Relaxed structures: P4/mbm Hf3Si2(110) on Cmc21 BaZnF4(010)

2 cells of Hf3Si2(110) on 3 of BaZnF4(010), with [001] along [10-1]; the film is strained by +3.7% and −2.5% in the plane and +0.0% along its normal. The learned potential PET-MAD placed the film on the substrate, for up to three pairs of terminations. DFT then relaxed up to 6 Å on each side of the interface, with the rest of the substrate held and the rest of the film rigid, and the same atoms of each slab alone.

The interface (18 Ba, 72 F, 36 Hf, 24 Si and 18 Zn atoms), relaxed in r2SCAN+rVV10:
168
Lattice="4.2128 5.7647 0 -8.4256 5.7647 0 0 0 50.4" pbc="T T F"
F -6.321 4.337 7.373
F -2.108 4.337 7.373
F 2.104 4.337 7.373
F -2.107 1.526 7.801
F -6.319 7.291 7.801
F -2.107 7.291 7.801
Ba -4.216 2.943 8.313
Ba -0.003 2.943 8.313
Ba -4.216 8.707 8.313
Zn -6.32 5.641 8.812
Zn -2.107 5.641 8.812
Zn 2.106 5.641 8.812
F -4.212 5.594 9.067
F 0.001 5.594 9.067
F -4.212 11.359 9.067
F -2.105 3.821 9.898
F 2.108 3.821 9.898
F -2.105 9.586 9.898
F -6.318 6.627 10.56
F -2.105 6.627 10.56
F 2.107 6.627 10.56
F 0.001 2.649 11.301
F -4.212 8.413 11.301
F 0.001 8.413 11.301
Zn -2.106 2.677 11.496
Zn -6.319 8.441 11.496
Zn -2.106 8.441 11.496
Ba -4.213 5.754 12.276
Ba 0 5.754 12.276
Ba -4.213 11.519 12.276
F -2.106 4.236 12.666
F 2.106 4.236 12.666
F -2.106 10.001 12.666
F -2.106 1.475 13.07
F -6.319 7.24 13.07
F -2.106 7.24 13.07
F -4.213 4.358 14.497
F 0 4.358 14.497
F -4.213 10.122 14.497
F 0 1.354 14.902
F -4.213 7.119 14.902
F 0 7.119 14.902
Ba -2.106 2.872 15.291
Ba -6.319 8.636 15.291
Ba -2.106 8.636 15.291
Zn -4.213 5.557 16.084
Zn 0 5.557 16.084
Zn -4.213 11.321 16.084
F -6.319 5.519 16.257
F -2.106 5.519 16.257
F 2.106 5.519 16.257
F -4.213 3.696 16.965
F 0 3.696 16.965
F -4.213 9.46 16.965
F 0 0.813 17.765
F -4.213 6.578 17.765
F 0 6.578 17.765
F -2.106 2.636 18.474
F -6.319 8.401 18.474
F -2.106 8.401 18.474
Zn 0 2.674 18.647
Zn -4.213 8.439 18.647
Zn 0 8.439 18.647
Ba -6.319 5.754 19.44
Ba -2.106 5.754 19.44
Ba 2.106 5.754 19.44
F -4.213 4.236 19.829
F 0 4.236 19.829
F -4.213 10.001 19.829
F 0 1.475 20.233
F -4.213 7.24 20.233
F 0 7.24 20.233
F -6.319 4.358 21.661
F -2.106 4.358 21.661
F 2.106 4.358 21.661
F -6.319 7.119 22.065
F -2.106 7.119 22.065
F 2.106 7.119 22.065
Ba -0.045 2.87 22.445
Ba -4.169 8.638 22.432
Ba 0.013 8.634 22.445
Zn -6.257 5.579 23.176
F 0.034 5.56 23.176
F -4.136 5.65 23.194
Zn -2.003 5.598 23.263
Zn 2.015 5.562 23.274
F 4.063 5.581 23.371
F -2.104 3.835 24.219
F -1.885 9.679 24.173
F 1.477 3.393 24.6
F -6.203 6.508 24.928
F -4.344 8.787 24.994
F -2.021 6.374 25.127
F 1.802 5.895 25.264
F 0.084 8.022 25.477
Ba -4.094 4.859 25.741
F -0.787 2.077 25.828
Zn -5.87 8.158 25.992
Ba -4.094 11.145 26.056
Zn -2.573 1.788 26.5
Ba -0.031 4.373 26.644
F -6.207 4.292 26.986
F -4.479 7.09 26.996
Zn -1.673 7.361 26.972
F -2.502 3.593 27.429
F 2.619 3.903 27.421
F -7.09 7.324 27.441
F 1.136 6.819 28.28
Hf -3.946 6.974 28.985
Hf -1.951 9.695 29.004
Hf -2.835 4.202 29.507
Hf -7.359 6.821 29.51
Hf -5.037 9.886 29.541
Hf -0.992 6.789 29.575
Hf 2.269 6.844 30.281
Hf 0.153 3.955 30.499
Si -5.108 5.483 30.836
Si -2.996 8.338 30.955
Si -1.971 3.249 32.024
Si 2.308 4.756 32.044
Si 0.167 6.169 32.039
Hf -5.539 7.905 32.022
Hf -0.481 8.782 32.036
Si 0.145 1.798 32.052
Hf -2.604 5.879 32.076
Hf -3.363 10.754 32.079
Si -5.104 5.449 33.293
Si -2.999 8.318 33.323
Hf 0.169 3.992 33.741
Hf 2.259 6.884 33.766
Hf -2.997 3.998 34.535
Hf -7.209 6.885 34.533
Hf -0.89 6.88 34.535
Hf -5.103 9.767 34.533
Hf -4.051 6.882 35.3
Hf -1.944 9.764 35.3
Si -0.889 2.558 35.783
Si 1.217 5.441 35.783
Hf 1.617 2.992 37.003
Si -4.059 4.742 37.002
Hf -1.291 5.006 37.002
Hf 3.723 5.874 37.003
Si -6.149 6.143 37.005
Si -1.952 7.624 37.002
Hf 0.816 7.889 37.002
Si -4.043 9.025 37.005
Si -0.891 2.559 38.212
Si 1.216 5.441 38.212
Hf -4.051 6.882 38.703
Hf -1.944 9.764 38.703
Hf -3.002 4.001 39.454
Hf -7.208 6.879 39.456
Hf -0.896 6.883 39.454
Hf -5.102 9.762 39.456
Hf 0.159 4 40.239
Hf 2.265 6.882 40.239
Si -5.106 5.443 40.69
Si -3 8.325 40.69
Si 0.136 1.86 41.893
Si -1.923 3.256 41.895
Si 2.242 4.743 41.893
Hf -2.597 5.874 41.93
Si 0.183 6.139 41.895
Hf -5.508 7.892 41.934
Hf -0.49 8.756 41.93
Hf -3.402 10.774 41.934
Si -5.104 5.443 43.04
Si -2.997 8.325 43.04

The strained slab of P4/mbm Hf3Si2(110) alone (36 Hf and 24 Si atoms), relaxed in r2SCAN+rVV10:
60
Lattice="4.2128 5.7647 0 -8.4256 5.7647 0 0 0 28" pbc="T T F"
Hf -4.055 6.886 6.934
Hf -1.902 9.698 6.936
Hf -2.961 4.077 7.606
Hf -7.204 6.742 7.606
Hf -0.995 6.789 7.609
Hf -4.961 9.79 7.61
Hf 0.196 3.962 8.366
Hf 2.273 6.856 8.366
Si -5.083 5.409 8.854
Si -2.978 8.291 8.87
Si 0.186 1.81 10.026
Si -1.929 3.243 10.027
Si 2.306 4.707 10.027
Si 0.164 6.112 10.028
Hf -5.49 7.859 10.026
Hf -0.465 8.725 10.025
Hf -2.592 5.855 10.055
Hf -3.363 10.728 10.055
Si -5.084 5.409 11.289
Si -2.978 8.291 11.294
Hf 0.187 3.965 11.742
Hf 2.283 6.853 11.741
Hf -2.978 3.966 12.527
Hf -0.871 6.848 12.527
Hf -7.19 6.853 12.526
Hf -5.084 9.735 12.526
Hf -4.032 6.85 13.293
Hf -1.925 9.732 13.293
Si -0.87 2.526 13.776
Si 1.236 5.408 13.776
Hf 1.636 2.96 14.996
Si -4.039 4.709 14.995
Hf -1.272 4.974 14.995
Hf 3.742 5.842 14.996
Si -6.13 6.111 14.998
Si -1.933 7.592 14.995
Hf 0.835 7.857 14.995
Si -4.023 8.993 14.998
Si -0.872 2.527 16.204
Si 1.235 5.409 16.204
Hf -4.031 6.85 16.695
Hf -1.925 9.732 16.695
Hf -2.983 3.969 17.447
Hf -7.189 6.847 17.448
Hf -0.877 6.851 17.447
Hf -5.083 9.729 17.448
Hf 0.178 3.968 18.232
Hf 2.284 6.85 18.232
Si -5.087 5.41 18.682
Si -2.98 8.293 18.682
Si 0.155 1.828 19.885
Si -1.904 3.224 19.888
Si 2.262 4.71 19.885
Hf -2.578 5.842 19.923
Si 0.203 6.106 19.888
Hf -5.489 7.86 19.927
Hf -0.471 8.724 19.923
Hf -3.383 10.742 19.927
Si -5.085 5.411 21.033
Si -2.978 8.293 21.033

The interface (18 Ba, 72 F, 36 Hf, 24 Si and 18 Zn atoms), relaxed in r2SCAN+rVV10:
168
Lattice="4.2128 5.7647 0 -8.4256 5.7647 0 0 0 50.4" pbc="T T F"
F -6.321 4.337 7.69
F -2.108 4.337 7.69
F 2.104 4.337 7.69
F -2.107 1.526 8.118
F -6.319 7.291 8.118
F -2.107 7.291 8.118
Ba -4.216 2.943 8.63
Ba -0.003 2.943 8.63
Ba -4.216 8.707 8.63
Zn -6.32 5.641 9.128
Zn -2.107 5.641 9.128
Zn 2.106 5.641 9.128
F -4.212 5.594 9.383
F 0.001 5.594 9.383
F -4.212 11.359 9.383
F -2.105 3.821 10.214
F 2.108 3.821 10.214
F -2.105 9.586 10.214
F -6.318 6.627 10.877
F -2.105 6.627 10.877
F 2.107 6.627 10.877
F 0.001 2.649 11.617
F -4.212 8.413 11.617
F 0.001 8.413 11.617
Zn -2.106 2.677 11.812
Zn -6.319 8.441 11.812
Zn -2.106 8.441 11.812
Ba -4.213 5.754 12.593
Ba 0 5.754 12.593
Ba -4.213 11.519 12.593
F -2.106 4.236 12.982
F 2.106 4.236 12.982
F -2.106 10.001 12.982
F -2.106 1.475 13.386
F -6.319 7.24 13.386
F -2.106 7.24 13.386
F -4.213 4.358 14.814
F 0 4.358 14.814
F -4.213 10.122 14.814
F 0 1.354 15.218
F -4.213 7.119 15.218
F 0 7.119 15.218
Ba -2.106 2.872 15.607
Ba -6.319 8.636 15.607
Ba -2.106 8.636 15.607
Zn -4.213 5.557 16.4
Zn 0 5.557 16.4
Zn -4.213 11.321 16.4
F -6.319 5.519 16.573
F -2.106 5.519 16.573
F 2.106 5.519 16.573
F -4.213 3.696 17.282
F 0 3.696 17.282
F -4.213 9.46 17.282
F 0 0.813 18.082
F -4.213 6.578 18.082
F 0 6.578 18.082
F -2.106 2.636 18.79
F -6.319 8.401 18.79
F -2.106 8.401 18.79
Zn 0 2.674 18.963
Zn -4.213 8.439 18.963
Zn 0 8.439 18.963
Ba -6.319 5.754 19.756
Ba -2.106 5.754 19.756
Ba 2.106 5.754 19.756
F -4.213 4.236 20.145
F 0 4.236 20.145
F -4.213 10.001 20.145
F 0 1.475 20.55
F -4.213 7.24 20.55
F 0 7.24 20.55
F -6.319 4.358 21.977
F -2.106 4.358 21.977
F 2.106 4.358 21.977
F -6.319 7.119 22.381
F -2.106 7.119 22.381
F 2.106 7.119 22.381
Ba 0.012 2.889 22.721
Ba -0.018 8.636 22.74
Ba -4.22 8.588 22.847
Zn -2.164 5.582 23.532
Zn 2.158 5.57 23.533
Zn -6.311 5.532 23.57
F -0.003 5.684 23.585
F -4.207 5.512 23.689
F -4.224 11.185 23.692
F -2.123 9.424 24.446
F 1.802 3.839 24.558
F -1.858 3.917 24.659
F -6.43 6.658 25.155
F -2.163 6.714 25.193
F 2.279 6.56 25.271
F 0.21 8.284 25.497
F -4.432 8.452 25.728
F -0.081 2.545 26.152
Zn -2.074 2.618 26.21
Zn -6.421 8.37 26.234
Zn -1.681 8.43 26.163
Ba 0.015 5.469 26.259
Ba -4.151 11.012 26.767
F -5.912 4.354 26.959
Ba -4.037 6.086 27.069
F 1.934 4.259 27.253
F -1.921 4.249 27.518
F -6.493 6.896 27.663
F -1.617 7.189 27.725
F 1.275 7.317 27.679
Si -4.429 8.762 29.288
Si -6.542 6.238 29.487
Hf -1.524 4.406 29.674
Hf 0.937 7.488 29.726
Hf 1.783 4.477 30.441
Hf -2.329 7.421 30.416
Hf -4.464 4.583 30.538
Hf -0.263 1.759 30.556
Hf -3.434 10.335 31.221
Hf -5.455 7.478 31.398
Si -0.284 5.973 31.64
Si -2.371 3.128 31.78
Hf 0.148 3.567 32.94
Hf -2.762 5.579 32.93
Hf 2.215 6.443 32.907
Hf -0.652 8.428 32.908
Si -5.536 5.278 32.974
Si -7.64 6.702 32.967
Si -3.373 8.199 32.956
Si -5.52 9.63 32.961
Si -2.366 3.121 34.195
Si -0.263 6.008 34.158
Hf -5.523 7.452 34.672
Hf -3.416 10.338 34.671
Hf -0.259 1.684 35.431
Hf -4.471 4.57 35.43
Hf 1.848 4.566 35.431
Hf -2.365 7.453 35.43
Hf -1.313 4.568 36.197
Hf 0.794 7.45 36.197
Si -6.577 6.008 36.68
Si -4.47 8.891 36.68
Si -1.32 2.427 37.899
Hf 1.448 2.692 37.899
Si -3.411 3.828 37.902
Si 0.786 5.309 37.899
Hf 3.554 5.574 37.899
Hf -4.071 6.442 37.9
Si -1.304 6.71 37.902
Hf -1.964 9.324 37.9
Si -6.577 6.009 39.124
Si -4.471 8.892 39.124
Hf -1.312 4.567 39.62
Hf 0.794 7.449 39.62
Hf -0.267 1.691 40.344
Hf -4.466 4.561 40.348
Hf 1.839 4.574 40.344
Hf -2.359 7.443 40.348
Hf -5.529 7.451 41.173
Hf -3.423 10.334 41.173
Si -2.365 3.125 41.714
Si -0.259 6.008 41.714
Hf 0.216 3.529 42.682
Hf -2.844 5.606 42.683
Hf 2.323 6.411 42.682
Hf -0.737 8.489 42.683
Si -5.53 5.296 42.814
Si -7.633 6.72 42.818
Si -3.423 8.178 42.814
Si -5.527 9.603 42.818

The strained slab of P4/mbm Hf3Si2(110) alone (36 Hf and 24 Si atoms), relaxed in r2SCAN+rVV10:
60
Lattice="4.2128 5.7647 0 -8.4256 5.7647 0 0 0 26.88" pbc="T T F"
Si -6.583 5.983 6.695
Si -4.476 8.866 6.695
Hf -1.318 4.543 7.132
Hf 0.788 7.425 7.132
Hf -0.278 1.648 7.829
Hf 1.829 4.53 7.829
Hf -4.462 4.553 7.829
Hf -2.356 7.436 7.829
Hf -5.53 7.424 8.666
Hf -3.423 10.307 8.666
Si -2.37 3.101 9.078
Si -0.264 5.983 9.078
Hf 0.139 3.539 10.288
Si -5.521 5.267 10.324
Hf -2.772 5.545 10.288
Hf 2.245 6.421 10.288
Si -7.645 6.699 10.325
Si -3.414 8.149 10.324
Hf -0.666 8.427 10.288
Si -5.539 9.581 10.325
Si -2.37 3.1 11.537
Si -0.264 5.983 11.537
Hf -5.53 7.424 12.031
Hf -3.423 10.306 12.031
Hf -0.264 1.658 12.787
Hf -4.476 4.544 12.786
Hf 1.843 4.54 12.787
Hf -2.37 7.427 12.786
Hf -1.318 4.542 13.553
Hf 0.789 7.424 13.553
Si -6.582 5.982 14.036
Si -4.475 8.865 14.036
Si -1.325 2.401 15.255
Hf 1.443 2.666 15.255
Si -3.416 3.802 15.258
Si 0.781 5.283 15.255
Hf 3.549 5.548 15.255
Hf -4.076 6.416 15.256
Si -1.309 6.684 15.258
Hf -1.969 9.298 15.256
Si -6.582 5.983 16.48
Si -4.476 8.865 16.48
Hf -1.317 4.541 16.976
Hf 0.789 7.423 16.976
Hf -0.272 1.665 17.7
Hf -4.471 4.535 17.703
Hf 1.834 4.548 17.7
Hf -2.364 7.417 17.703
Hf -5.534 7.425 18.529
Hf -3.428 10.307 18.529
Si -2.37 3.099 19.07
Si -0.264 5.981 19.07
Hf 0.211 3.503 20.038
Hf -2.849 5.58 20.039
Hf 2.318 6.385 20.038
Hf -0.742 8.463 20.039
Si -5.535 5.27 20.17
Si -7.638 6.694 20.174
Si -3.428 8.152 20.17
Si -5.532 9.576 20.174

The interface (18 Ba, 72 F, 36 Hf, 24 Si and 18 Zn atoms), relaxed in r2SCAN+rVV10:
168
Lattice="4.2128 5.7647 0 -8.4256 5.7647 0 0 0 50.4" pbc="T T F"
F -6.321 4.337 7.38
F -2.108 4.337 7.38
F 2.104 4.337 7.38
F -2.107 1.526 7.808
F -6.319 7.291 7.808
F -2.107 7.291 7.808
Ba -4.216 2.943 8.32
Ba -0.003 2.943 8.32
Ba -4.216 8.707 8.32
Zn -6.32 5.641 8.818
Zn -2.107 5.641 8.818
Zn 2.106 5.641 8.818
F -4.212 5.594 9.073
F 0.001 5.594 9.073
F -4.212 11.359 9.073
F -2.105 3.821 9.904
F 2.108 3.821 9.904
F -2.105 9.586 9.904
F -6.318 6.627 10.567
F -2.105 6.627 10.567
F 2.107 6.627 10.567
F 0.001 2.649 11.307
F -4.212 8.413 11.307
F 0.001 8.413 11.307
Zn -2.106 2.677 11.502
Zn -6.319 8.441 11.502
Zn -2.106 8.441 11.502
Ba -4.213 5.754 12.283
Ba 0 5.754 12.283
Ba -4.213 11.519 12.283
F -2.106 4.236 12.672
F 2.106 4.236 12.672
F -2.106 10.001 12.672
F -2.106 1.475 13.076
F -6.319 7.24 13.076
F -2.106 7.24 13.076
F -4.213 4.358 14.504
F 0 4.358 14.504
F -4.213 10.122 14.504
F 0 1.354 14.908
F -4.213 7.119 14.908
F 0 7.119 14.908
Ba -2.106 2.872 15.297
Ba -6.319 8.636 15.297
Ba -2.106 8.636 15.297
Zn -4.213 5.557 16.09
Zn 0 5.557 16.09
Zn -4.213 11.321 16.09
F -6.319 5.519 16.263
F -2.106 5.519 16.263
F 2.106 5.519 16.263
F -4.213 3.696 16.972
F 0 3.696 16.972
F -4.213 9.46 16.972
F 0 0.813 17.772
F -4.213 6.578 17.772
F 0 6.578 17.772
F -2.106 2.636 18.48
F -6.319 8.401 18.48
F -2.106 8.401 18.48
Zn 0 2.674 18.653
Zn -4.213 8.439 18.653
Zn 0 8.439 18.653
Ba -6.319 5.754 19.446
Ba -2.106 5.754 19.446
Ba 2.106 5.754 19.446
F -4.213 4.236 19.835
F 0 4.236 19.835
F -4.213 10.001 19.835
F 0 1.475 20.24
F -4.213 7.24 20.24
F 0 7.24 20.24
F -6.319 4.358 21.667
F -2.106 4.358 21.667
F 2.106 4.358 21.667
F -6.319 7.119 22.072
F -2.106 7.119 22.072
F 2.106 7.119 22.072
Ba -4.201 2.877 22.474
Ba -0.005 2.856 22.491
Ba -4.223 8.635 22.459
Zn -6.367 5.546 23.236
Zn 2.084 5.549 23.237
Zn -2.055 5.578 23.244
F 0 5.511 23.36
F -4.219 5.575 23.423
F -4.22 11.317 23.413
F -2.147 9.441 24.093
F 2.146 3.73 24.2
F -2.088 3.793 24.188
F 2.058 6.693 24.816
F -6.395 6.686 24.887
F -2.013 6.556 25.019
F -0.015 8.578 25.434
F -4.183 8.18 25.639
F -0.015 2.765 25.701
Zn -2.194 2.724 25.88
Zn -6.278 8.422 25.915
Zn -2.061 8.366 25.858
Ba -4.279 5.551 26.182
Ba -0.121 0.116 26.45
F -2.276 10.121 26.594
Ba 0.051 5.546 26.689
F 2.246 4.249 26.946
F -2.225 4.337 26.98
F 1.989 7.189 27.285
F -6.642 7.264 27.557
F -1.309 7.548 27.581
Si -6.07 4.486 29.049
Si -3.943 7.43 29.023
Hf -6.502 6.98 29.818
Hf -1.389 7.78 29.86
Hf -3.538 4.921 30.035
Si -0.79 0.894 30.101
Si -2.883 2.33 30.118
Si 1.323 3.806 30.144
Si -0.776 5.191 30.124
Hf -4.342 9.837 30.118
Si -3.936 7.365 31.343
Si -6.038 4.506 31.363
Hf -0.792 3.051 31.745
Hf 1.33 5.948 31.761
Hf -3.929 3.066 32.584
Hf -8.16 5.936 32.575
Hf -1.837 5.926 32.572
Hf -6.05 8.817 32.584
Hf -4.984 5.937 33.327
Hf -2.896 8.821 33.314
Si -1.831 1.613 33.795
Si 0.271 4.494 33.791
Hf 0.673 2.046 35.023
Si -5.002 3.796 35.022
Hf -2.234 4.061 35.023
Hf 2.78 4.928 35.023
Si -7.092 5.197 35.025
Si -2.896 6.678 35.022
Hf -0.128 6.943 35.023
Si -4.986 8.079 35.025
Si -1.835 1.613 36.245
Si 0.272 4.495 36.245
Hf -4.993 5.935 36.728
Hf -2.886 8.817 36.728
Hf -3.94 3.057 37.493
Hf -8.153 5.935 37.495
Hf -1.833 5.939 37.493
Hf -6.047 8.817 37.495
Hf -0.781 3.055 38.269
Hf 1.325 5.937 38.269
Si -6.045 4.495 38.719
Si -3.938 7.377 38.719
Hf -3.544 4.935 39.945
Hf -6.44 6.938 39.945
Hf -1.437 7.817 39.945
Hf -4.334 9.821 39.945
Si -0.773 0.902 39.966
Si -2.894 2.325 39.97
Si 1.333 3.784 39.966
Si -0.787 5.207 39.97
Si -6.045 4.495 41.134
Si -3.939 7.377 41.134
Hf -0.781 3.053 41.615
Hf 1.325 5.935 41.615
Hf -3.986 3.072 42.41
Hf -8.107 5.917 42.407
Hf -1.88 5.954 42.41
Hf -6.001 8.8 42.407
Hf -4.999 5.941 43.056
Hf -2.893 8.823 43.056

The strained slab of P4/mbm Hf3Si2(110) alone (36 Hf and 24 Si atoms), relaxed in r2SCAN+rVV10:
60
Lattice="4.2128 5.7647 0 -8.4256 5.7647 0 0 0 28" pbc="T T F"
Si -6.068 4.437 6.972
Si -3.962 7.319 6.972
Hf -3.558 4.868 8.029
Hf -6.472 6.888 8.029
Hf -1.451 7.751 8.029
Hf -4.366 9.77 8.029
Si -0.8 0.842 8.098
Si -2.911 2.268 8.097
Si 1.307 3.724 8.098
Si -0.804 5.15 8.097
Si -6.068 4.437 9.319
Si -3.962 7.319 9.319
Hf -0.802 2.996 9.725
Hf 1.304 5.878 9.725
Hf -3.962 2.996 10.558
Hf -8.174 5.878 10.558
Hf -1.856 5.878 10.558
Hf -6.068 8.76 10.558
Hf -5.015 5.878 11.297
Hf -2.909 8.761 11.297
Si -1.855 1.554 11.77
Si 0.252 4.436 11.77
Hf 0.652 1.988 13.002
Si -5.023 3.737 13.001
Hf -2.255 4.002 13.001
Hf 2.758 4.87 13.002
Si -7.114 5.138 13.004
Si -2.917 6.62 13.001
Hf -0.149 6.885 13.001
Si -5.007 8.021 13.004
Si -1.856 1.555 14.223
Si 0.25 4.437 14.223
Hf -5.014 5.876 14.706
Hf -2.907 8.759 14.706
Hf -3.961 2.998 15.472
Hf -8.174 5.876 15.473
Hf -1.855 5.881 15.472
Hf -6.068 8.759 15.473
Hf -0.803 2.997 16.247
Hf 1.304 5.879 16.247
Si -6.066 4.436 16.698
Si -3.959 7.319 16.698
Si -0.794 0.844 17.944
Si -2.915 2.267 17.948
Si 1.312 3.726 17.944
Hf -3.565 4.876 17.924
Si -0.808 5.149 17.948
Hf -6.462 6.88 17.924
Hf -1.459 7.759 17.924
Hf -4.355 9.762 17.924
Si -6.067 4.437 19.112
Si -3.96 7.319 19.112
Hf -0.803 2.995 19.594
Hf 1.304 5.877 19.594
Hf -4.007 3.013 20.388
Hf -8.128 5.859 20.386
Hf -1.901 5.896 20.388
Hf -6.022 8.741 20.386
Hf -5.021 5.883 21.034
Hf -2.914 8.765 21.034
